Relaxed point defects in Hg2ZnSe3 (Cc)

Each is one defect in a periodic cell, named by the atoms that it adds and removes. Nearby atoms may have rearranged, and its site needn't be the most stable one. Unless it was free, the lattice is the bulk crystal's, which may come from another functional.

One interstitial Cl atom (ClHg24Se36Zn12), relaxed in r2SCAN+rVV10 with the lattice free:
73
Lattice="-0.0706 -12.7641 -0.0078 8.6068 -19.0945 7.009 3.9979 -19.1124 20.7558" pbc="T T T"
Hg 2.369 -7.436 3.383
Zn 2.489 -11.705 3.547
Hg 2.483 -15.774 3.618
Se 6.17 -18.285 6.045
Se 2.477 -11.769 6.006
Se 2.699 -20.307 6.074
Se 6.109 -26.645 6.186
Se 6.194 -22.232 6.169
Se 2.428 -15.822 6.246
Zn 8.408 -26.631 6.92
Zn 4.991 -20.24 6.945
Zn 1.348 -13.729 6.93
Hg 4.872 -24.404 6.986
Hg 1.413 -18.199 6.982
Hg 4.961 -16.122 6.988
Hg 8.529 -30.988 7.079
Se 8.551 -26.427 9.375
Se 4.989 -20.092 9.412
Se 5.104 -24.373 9.637
Se 4.978 -16.128 9.648
Se 8.791 -30.84 9.706
Se 8.687 -22.502 9.681
Hg 3.829 -13.824 10.29
Hg 7.458 -28.65 10.402
Zn 7.432 -24.482 10.4
Hg 3.685 -22.218 10.428
Hg 7.438 -20.252 10.433
Zn 3.865 -18.163 10.427
Se 7.632 -24.659 12.851
Se 3.894 -18.241 12.891
Se 3.994 -26.499 12.953
Se 7.668 -32.989 13.084
Se 7.484 -28.548 13.056
Se 4.072 -22.207 13.067
Zn 6.305 -26.519 13.702
Hg 2.602 -24.303 13.705
Hg 6.335 -30.813 13.8
Hg 6.6 -22.482 13.905
Hg 3.034 -15.942 13.899
Zn 2.984 -20.237 13.965
Hg 9.952 -28.658 14.122
Se 6.147 -26.47 16.151
Se 9.936 -32.698 16.397
Se 6.507 -30.798 16.487
Se 6.356 -22.552 16.552
Se 10.125 -37.178 16.668
Se 9.81 -28.583 16.756
Zn 4.985 -24.538 17.046
Hg 8.818 -34.951 17.311
Zn 8.797 -30.729 17.342
Hg 5.145 -28.669 17.255
Hg 5.34 -20.221 17.314
Hg 8.459 -26.235 17.462
Se 4.902 -24.728 19.532
Se 8.796 -30.844 19.811
Se 4.937 -28.678 19.912
Se 7.056 -25.756 19.857
Se 9.074 -34.627 19.969
Se 5.434 -33.022 19.973
Cl 9.468 -39.881 20.335
Zn 7.723 -32.796 20.83
Hg 4.108 -22.34 20.808
Hg 7.278 -29.02 20.969
Hg 8.098 -36.588 21.221
Se 7.634 -32.753 23.291
Se 11.286 -43.513 23.381
Se 11.439 -39.123 23.402
Se 11.264 -35.187 23.519
Se 7.66 -28.799 23.525
Se 7.853 -37.149 23.707
Hg 10.164 -41.265 24.258
Hg 10.104 -32.913 24.3
Zn 10.221 -37.227 24.357
